Relaxed structures: Fm-3m Yb(110) on F-43m InSb(110)

3 cells of Yb(110) on 2 of InSb(110), with [1-1-2] along [001]; the film is strained by −0.4% and −0.4% in the plane and +0.3% along its normal. The learned potential PET-MAD placed the film on the substrate, for up to three pairs of terminations. DFT then relaxed up to 6 Å on each side of the interface, with the rest of the substrate held and the rest of the film rigid, and the same atoms of each slab alone.

The interface (In20Sb20Yb21), relaxed in r2SCAN+rVV10:
61
Lattice="0 6.5275 0 -9.2313 0 0 0 0 48" pbc="T T F"
Sb -4.616 5.098 6.808
Sb 0 5.098 6.808
In -6.927 3.734 7.625
In -2.311 3.734 7.625
In -9.225 6.472 9.309
In -4.609 6.472 9.309
Sb -6.917 1.583 9.403
Sb -2.302 1.583 9.403
In -6.923 3.264 11.678
In -2.308 3.264 11.678
Sb -4.616 4.896 11.678
Sb 0 4.896 11.678
In -4.616 0 13.986
In 0 0 13.986
Sb -6.923 1.632 13.986
Sb -2.308 1.632 13.986
In -6.923 3.264 16.293
In -2.308 3.264 16.293
Sb -4.616 4.896 16.293
Sb 0 4.896 16.293
In -4.616 0 18.601
In 0 0 18.601
Sb -6.923 1.632 18.601
Sb -2.308 1.632 18.601
In -6.923 3.264 20.909
In -2.308 3.264 20.909
Sb -4.616 4.896 20.909
Sb 0 4.896 20.909
In -4.616 0 23.217
In 0 0 23.217
Sb -6.923 1.632 23.217
Sb -2.308 1.632 23.217
In -2.556 3.248 25.455
Sb -4.909 4.996 25.557
In -7.092 3.027 25.748
Sb -0.171 4.933 25.67
Yb -5.923 0.675 27.763
Sb -2.756 1.685 28.016
Yb -3.023 4.931 28.061
In -0.022 6.376 28.213
Yb -9.056 3.067 28.376
Sb -6.168 4.013 28.811
In -4.509 5.662 30.697
Yb -1.629 0.807 30.809
Yb -4.594 2.421 30.784
Yb -7.696 5.703 30.906
Yb -7.97 2.429 32.626
Yb -1.99 4.373 32.573
Yb -5.01 0.238 33.337
Yb -1.981 1.335 34.524
Yb -5.058 3.511 34.524
Yb -8.135 5.687 34.524
Yb -5.06 0.245 36.542
Yb -8.137 2.421 36.542
Yb -1.983 4.596 36.542
Yb -1.986 1.329 38.473
Yb -5.063 3.505 38.473
Yb -8.14 5.681 38.473
Yb -5.062 0.24 40.455
Yb -8.139 2.416 40.455
Yb -1.985 4.592 40.455

The strained slab of Fm-3m Yb(110) alone (Yb21), relaxed in r2SCAN+rVV10:
21
Lattice="0 6.5275 0 -9.2313 0 0 0 0 25.6" pbc="T T F"
Yb -8.665 1.34 7.36
Yb -2.506 3.523 7.361
Yb -5.585 5.696 7.359
Yb -2.508 0.257 9.196
Yb -5.584 2.431 9.194
Yb -8.661 4.606 9.196
Yb -8.657 1.34 11.001
Yb -2.503 3.517 11.001
Yb -5.58 5.692 11
Yb -2.499 0.251 12.795
Yb -5.576 2.427 12.795
Yb -8.653 4.602 12.795
Yb -8.655 1.336 14.814
Yb -2.501 3.512 14.814
Yb -5.578 5.688 14.814
Yb -2.504 0.245 16.745
Yb -5.581 2.42 16.745
Yb -8.658 4.596 16.745
Yb -8.657 1.331 18.726
Yb -2.503 3.507 18.726
Yb -5.58 5.683 18.726
